Relaxed structures: Ti4CrN5

In Ti4CrN5, every Cr atom was replaced by Nb, Mo or W. Each began in the structure of Ti4CrN5, and the atoms and the lattice relaxed within its symmetry.

Ti4CrN5 (I4/mmm), spin-polarized, relaxed in PBEsol (VASP):
{"group": "I4/mmm", "cell": {"a": 2.961, "c": 20.87}, "sites": [["Cr", "2a", 0, 0, 0], ["N", "2b", 0, 0, 0.5], ["N", "4e", 0, 0, 0.0983], ["N", "4e", 0, 0, 0.3009], ["Ti", "4e", 0, 0, 0.2003], ["Ti", "4e", 0, 0, 0.4032]]}

Ti4NbN5 (I4/mmm), relaxed in r2SCAN (VASP):
{"group": "I4/mmm", "cell": {"a": 3.03, "c": 21.352}, "sites": [["N", "2b", 0, 0, 0.5], ["N", "4e", 0, 0, 0.1024], ["N", "4e", 0, 0, 0.2995], ["Nb", "2a", 0, 0, 0], ["Ti", "4e", 0, 0, 0.2006], ["Ti", "4e", 0, 0, 0.3983]]}

Ti4MoN5 (I4/mmm), unstable to distortion according to a learned potential, relaxed in PBEsol (VASP):
{"group": "I4/mmm", "cell": {"a": 2.986, "c": 21.136}, "sites": [["Mo", "2a", 0, 0, 0], ["N", "2b", 0, 0, 0.5], ["N", "4e", 0, 0, 0.102], ["N", "4e", 0, 0, 0.3005], ["Ti", "4e", 0, 0, 0.2012], ["Ti", "4e", 0, 0, 0.4001]]}

Ti4WN5 (I4/mmm), unstable to distortion according to a learned potential, relaxed in PBEsol (VASP):
{"group": "I4/mmm", "cell": {"a": 2.991, "c": 21.126}, "sites": [["N", "2b", 0, 0, 0.5], ["N", "4e", 0, 0, 0.1015], ["N", "4e", 0, 0, 0.3], ["Ti", "4e", 0, 0, 0.201], ["Ti", "4e", 0, 0, 0.3988], ["W", "2a", 0, 0, 0]]}

Ti4NbN5 (I4/mmm), held on the lattice of Ti4CrN5, relaxed in r2SCAN (VASP):
{"group": "I4/mmm", "cell": {"a": 2.99, "c": 21.08}, "sites": [["N", "2b", 0, 0, 0.5], ["N", "4e", 0, 0, 0.1025], ["N", "4e", 0, 0, 0.2996], ["Nb", "2a", 0, 0, 0], ["Ti", "4e", 0, 0, 0.2006], ["Ti", "4e", 0, 0, 0.3984]]}

Ti4NbN5 (I4/mmm), held on the lattice of Ti4CrN5, relaxed in PBEsol (VASP):
{"group": "I4/mmm", "cell": {"a": 2.961, "c": 20.87}, "sites": [["N", "2b", 0, 0, 0.5], ["N", "4e", 0, 0, 0.1025], ["N", "4e", 0, 0, 0.2996], ["Nb", "2a", 0, 0, 0], ["Ti", "4e", 0, 0, 0.2007], ["Ti", "4e", 0, 0, 0.3983]]}
